Relaxed point defects in Y8Si11 (Imm2)

Each is one defect in a periodic cell, named by the atoms that it adds and removes. Nearby atoms may have rearranged, and its site needn't be the most stable one. Unless it was free, the lattice is the bulk crystal's, which may come from another functional.

One interstitial N atom (NSi33Y24), relaxed in r2SCAN with the lattice free:
58
Lattice="8.4698 7.678 0.0137 4.2378 15.3528 0.0285 19.0547 11.5407 12.0593" pbc="T T T"
Y 4.229 7.686 0.018
Y 8.464 7.686 0.019
Y 4.24 3.844 0.112
Y 4.237 11.529 0.098
Y 8.461 11.547 0.104
Si 6.344 6.181 1.448
Si 6.355 9.184 1.444
Si 6.358 13.801 1.446
Si 10.587 13.781 1.426
Si 10.586 16.96 1.417
Si 10.592 9.211 1.458
Si 6.345 11.503 2.2
Si 10.586 11.511 2.207
Si 10.596 19.23 2.224
Y 8.464 9.647 3.472
Y 8.48 13.366 3.486
Y 12.693 13.381 3.477
Y 12.698 17.329 3.473
Y 12.711 21.069 3.501
Y 16.958 25.009 3.494
Si 10.622 7.636 4.289
Si 14.797 15.318 4.289
Si 10.585 15.342 4.387
Si 10.582 11.534 4.559
Si 14.825 11.525 4.568
Si 14.831 19.217 4.569
Si 10.687 9.538 5.811
Si 14.721 17.213 5.823
Si 14.816 13.499 5.97
Si 14.851 21.147 6.011
Si 19.036 21.129 6.008
Si 19.056 24.913 5.982
Y 16.948 15.427 6.549
Y 16.958 23.03 6.623
Y 21.147 23.023 6.621
Y 12.716 11.525 6.651
Y 21.173 26.87 6.673
Y 16.934 18.976 6.774
N 16.936 17.01 8.232
Y 19.1 17.314 8.902
Y 23.241 24.984 8.915
Y 14.826 9.627 8.951
Y 19.028 13.485 8.985
Y 19.049 21.112 8.983
Y 23.324 21.188 8.987
Si 16.94 15.551 9.436
Si 21.187 15.386 9.59
Si 21.159 23.059 9.603
Si 16.919 11.565 9.676
Si 21.207 19.242 9.651
Si 25.395 26.957 9.79
Si 21.176 17.292 11.086
Si 21.18 21.172 11.088
Si 25.407 21.186 11.134
Si 29.64 32.624 11.135
Si 25.408 24.974 11.15
Si 25.404 28.886 11.164
Y 27.537 26.911 12.08

One interstitial O atom (OSi44Y32), relaxed in r2SCAN with the lattice free:
77
Lattice="-12.6579 -7.6939 0 16.8763 0.0016 0 18.9855 -3.8447 12.0604" pbc="T T T"
Y 4.227 -7.694 0.013
Y 8.434 -0.003 0.013
Y 12.659 -0.001 0.008
Y 0.021 -3.855 0.102
Y 8.432 -3.859 0.112
Y -4.236 -3.843 0.102
Y 4.229 -3.837 0.112
Si -2.114 -6.152 1.434
Si -6.334 -6.115 1.392
Si 2.12 -6.118 1.42
Si 6.337 -6.115 1.402
Si 2.118 -1.583 1.392
Si 6.323 -1.582 1.402
Si 10.541 -1.579 1.42
Si 14.775 -1.544 1.434
Si 10.54 -3.853 2.206
Si 2.121 -3.844 2.206
Si 6.33 -3.848 2.207
Si 14.769 -3.847 2.172
Y 0.004 -5.713 3.45
Y 12.657 -1.983 3.45
Y 4.236 -5.706 3.468
Y 8.438 -5.726 3.464
Y 12.643 -5.728 3.451
Y 4.223 -1.971 3.464
Y 8.425 -1.991 3.468
Y 16.895 -1.967 3.451
Si -2.106 -7.76 4.266
Si 2.109 -7.63 4.266
Si 6.328 -7.694 4.359
Si 10.551 -7.694 4.359
Si 14.769 -3.847 4.508
Si 10.56 -3.858 4.563
Si 6.33 -3.848 4.563
Si 18.977 -3.837 4.563
Si 2.108 -9.474 5.76
Si 14.771 -5.915 5.76
Si 6.32 -9.571 5.945
Si 10.56 -5.817 5.945
Si -2.1 -9.588 5.962
Si 10.552 -9.572 5.962
Si 6.327 -5.817 5.962
Si 18.979 -5.801 5.962
Y 4.206 -7.703 6.588
Y 8.44 -7.694 6.597
Y 12.673 -7.686 6.588
Y 16.878 -7.694 6.581
Y 8.442 -3.855 6.645
Y 21.095 -3.84 6.645
Y 12.729 -3.855 6.705
Y 16.808 -3.84 6.705
O 14.769 -3.847 7.648
Y 18.983 -9.72 8.926
Y 14.773 -5.668 8.926
Y 6.333 -9.611 8.955
Y 10.554 -9.606 8.95
Y 14.767 -9.618 8.955
Y 10.546 -5.778 8.955
Y 18.988 -5.769 8.955
Y 23.202 -5.781 8.95
Si 16.878 -7.694 9.546
Si 8.44 -7.694 9.588
Si 12.668 -7.68 9.567
Si 21.088 -7.707 9.567
Si 21.104 -3.848 9.625
Si 25.309 -3.846 9.625
Si 16.979 -3.848 9.791
Si 29.434 -3.845 9.791
Si 8.439 -9.597 11.079
Si 12.66 -9.587 11.071
Si 16.871 -9.555 11.12
Si 21.105 -9.563 11.114
Si 16.884 -5.832 11.12
Si 21.095 -5.8 11.071
Si 25.317 -5.79 11.079
Si 29.526 -5.823 11.114
Y 23.207 -3.847 12.049

One interstitial F atom (FSi44Y32), relaxed in r2SCAN with the lattice free:
77
Lattice="-12.6628 -7.6924 0 16.8831 0.0011 0 18.9933 -3.8446 12.0584" pbc="T T T"
Y -8.45 -7.693 0.016
Y 4.21 -7.694 0.013
Y 12.649 -0.004 0.016
Y -4.24 -3.859 0.119
Y -0.028 -3.852 0.123
Y 4.227 -3.845 0.123
Y 8.439 -3.838 0.119
Si 2.095 -6.15 1.445
Si -6.337 -6.115 1.41
Si -2.127 -6.119 1.404
Si 6.331 -6.12 1.428
Si 6.326 -1.578 1.404
Si 10.536 -1.582 1.41
Si 14.752 -1.576 1.428
Si 2.104 -1.547 1.445
Si 14.75 -3.852 2.212
Si 2.1 -3.848 2.187
Si 6.333 -3.844 2.212
Si 10.541 -3.848 2.214
Y -0.029 -5.728 3.458
Y 4.217 -5.714 3.457
Y 8.444 -5.712 3.475
Y 12.649 -5.726 3.473
Y 4.228 -1.969 3.458
Y 8.433 -1.97 3.473
Y 12.638 -1.984 3.475
Y 16.866 -1.981 3.457
Si 2.101 -7.746 4.29
Si 6.319 -7.642 4.29
Si -2.12 -7.696 4.366
Si 10.539 -7.692 4.366
Si 18.983 -3.847 4.532
Si 14.758 -3.851 4.562
Si 6.325 -3.845 4.562
Si 10.541 -3.848 4.571
Si 6.318 -9.486 5.785
Si 18.985 -5.901 5.785
Si -2.12 -9.572 5.968
Si 2.101 -9.578 5.974
Si 10.539 -9.572 5.954
Si 6.318 -5.81 5.974
Si 10.54 -5.817 5.968
Si 14.764 -5.816 5.954
Y 4.21 -7.694 6.597
Y 8.422 -7.704 6.601
Y 12.651 -7.694 6.606
Y 16.881 -7.684 6.601
Y 12.656 -3.851 6.652
Y 16.871 -3.851 6.677
Y 8.427 -3.845 6.652
Y 21.095 -3.844 6.677
F 18.983 -3.847 7.688
Y 6.317 -9.633 8.986
Y 10.539 -9.611 8.962
Y 14.765 -9.609 8.96
Y 18.986 -9.617 8.966
Y 10.538 -5.779 8.96
Y 14.763 -5.776 8.962
Y 18.985 -5.754 8.986
Y 23.2 -5.769 8.966
Si 8.425 -7.696 9.587
Si 12.651 -7.694 9.595
Si 16.877 -7.691 9.587
Si 21.093 -7.693 9.579
Si 25.318 -3.846 9.63
Si 29.53 -3.848 9.63
Si 16.801 -3.849 9.765
Si 21.165 -3.846 9.765
Si 8.441 -9.564 11.12
Si 12.649 -9.595 11.085
Si 16.871 -9.594 11.083
Si 21.087 -9.563 11.13
Si 16.861 -5.823 11.12
Si 21.099 -5.823 11.13
Si 25.314 -5.792 11.083
Si 29.537 -5.791 11.085
Y 27.424 -3.847 12.055

One interstitial B atom (BSi44Y32), relaxed in r2SCAN with the lattice free:
77
Lattice="-12.6769 -7.6735 0 16.9023 0.0005 0 19.015 -3.836 11.9983" pbc="T T T"
Y 0.076 -7.688 0.068
Y 4.173 -7.661 0.068
Y -4.209 -3.84 0.104
Y 0.012 -3.838 0.106
Y 4.233 -3.836 0.104
Y 8.463 -3.838 0.101
Si 2.117 -5.898 1.307
Si 14.809 -1.777 1.307
Si -6.323 -6.13 1.409
Si 6.342 -6.14 1.411
Si 6.346 -1.546 1.409
Si 10.584 -1.535 1.411
Si -2.094 -6.266 1.452
Si 2.118 -1.41 1.452
Si 14.808 -3.951 2.202
Si 6.344 -3.84 2.178
Si 10.582 -3.836 2.178
Si 2.118 -3.725 2.202
B 2.125 -7.675 2.347
Y 0.057 -5.759 3.415
Y 4.199 -5.741 3.409
Y 8.462 -5.705 3.44
Y 12.682 -5.718 3.446
Y 4.244 -1.958 3.446
Y 8.464 -1.97 3.44
Y 12.728 -1.935 3.409
Y 16.869 -1.916 3.415
Si -2.088 -7.683 4.322
Si 6.337 -7.666 4.322
Si 10.576 -7.674 4.319
Si 2.125 -7.675 4.407
Si 14.807 -3.85 4.531
Si 6.343 -3.838 4.528
Si 10.583 -3.838 4.528
Si 19.021 -3.825 4.531
Si -2.1 -9.554 5.921
Si 6.35 -9.544 5.919
Si 10.579 -9.545 5.917
Si 6.349 -5.795 5.921
Si 10.573 -5.804 5.917
Si 14.801 -5.805 5.919
Si 19.032 -5.778 5.917
Si 14.796 -1.897 5.917
Y 4.252 -7.674 6.574
Y 8.458 -7.672 6.556
Y 12.694 -7.677 6.556
Y 16.9 -7.674 6.574
Y 8.463 -3.838 6.604
Y 12.687 -3.848 6.605
Y 16.914 -3.838 6.596
Y 21.142 -3.827 6.605
Y 6.354 -9.588 8.901
Y 10.573 -9.589 8.908
Y 14.808 -9.599 8.912
Y 19.02 -9.589 8.894
Y 10.579 -5.759 8.908
Y 14.797 -5.761 8.901
Y 19.034 -5.759 8.894
Y 23.246 -5.749 8.912
Si 8.462 -7.672 9.536
Si 12.689 -7.677 9.536
Si 16.91 -7.694 9.539
Si 21.144 -7.654 9.539
Si 16.914 -3.838 9.536
Si 21.135 -3.835 9.579
Si 25.365 -3.837 9.575
Si 29.595 -3.84 9.579
Si 8.45 -9.571 11.029
Si 12.689 -9.569 11.027
Si 21.136 -9.583 10.974
Si 16.918 -5.765 10.974
Si 25.365 -5.779 11.027
Si 29.604 -5.777 11.029
Si 16.934 -9.596 11.055
Si 21.12 -5.752 11.055
Y 10.583 -11.501 11.99
Y 27.47 -3.847 11.99

One interstitial C atom (CSi44Y32), relaxed in r2SCAN with the lattice free:
77
Lattice="-12.7278 -7.6684 0 16.9709 -0.0008 0 19.0924 -3.8354 12.0115" pbc="T T T"
Y -4.247 -3.828 0.105
Y 0.001 -3.835 0.107
Y 4.249 -3.843 0.105
Y 8.487 -3.836 0.094
Si 2.131 -6.152 1.441
Si -6.36 -6.122 1.407
Si -2.127 -6.125 1.403
Si 6.363 -6.135 1.407
Si 2.129 -1.546 1.403
Si 6.362 -1.549 1.407
Si 10.61 -1.537 1.407
Si 14.842 -1.52 1.441
Si 2.122 -3.829 2.181
Si 6.368 -3.841 2.174
Si 10.605 -3.83 2.174
Si 14.851 -3.843 2.181
Y 8.497 -5.703 3.434
Y 12.723 -5.701 3.436
Y 4.25 -1.971 3.436
Y 8.476 -1.969 3.434
Y -0.01 -5.712 3.463
Y 4.251 -5.718 3.475
Y 12.722 -1.953 3.475
Y 16.983 -1.96 3.463
Si 2.123 -7.67 4.201
Si -2.15 -7.676 4.301
Si 6.396 -7.664 4.301
Si 10.608 -7.67 4.329
Si 19.095 -3.866 4.518
Si 6.368 -3.824 4.527
Si 10.605 -3.847 4.527
Si 14.849 -3.806 4.518
Si 10.605 -9.549 5.93
Si 6.417 -5.78 5.89
Si 10.611 -5.792 5.93
Si 14.8 -5.76 5.883
Si 10.556 -1.891 5.89
Si 19.144 -1.913 5.883
Si 2.123 -9.355 6.005
Si 19.093 -5.986 6.005
Y 4.398 -7.678 6.613
Y 8.499 -7.675 6.564
Y 12.717 -7.666 6.564
Y 16.819 -7.663 6.613
Y 21.197 -3.9 6.593
Y 8.487 -3.836 6.612
Y 12.747 -3.772 6.593
Y 16.972 -3.836 6.58
C 19.094 -7.671 7.131
Y 6.391 -9.6 8.917
Y 10.606 -9.593 8.915
Y 14.825 -9.588 8.918
Y 19.097 -9.446 8.873
Y 19.091 -5.896 8.873
Y 23.362 -5.754 8.918
Y 10.61 -5.748 8.915
Y 14.825 -5.741 8.917
Si 8.5 -7.678 9.54
Si 12.716 -7.663 9.54
Si 21.22 -3.865 9.561
Si 16.972 -3.836 9.555
Si 25.457 -3.837 9.59
Si 29.695 -3.809 9.561
Si 16.87 -7.663 9.652
Si 21.317 -7.679 9.652
Si 8.486 -9.579 11.031
Si 12.731 -9.56 11.038
Si 16.967 -9.581 11.048
Si 21.221 -5.761 11.048
Si 25.456 -5.781 11.038
Si 29.701 -5.762 11.031
Si 21.223 -9.596 11.061
Si 16.964 -5.746 11.061
Y 19.095 -11.489 11.989
Y 19.092 -3.853 11.989
Y 23.34 -3.834 12.006
Y 27.574 -3.839 12.006
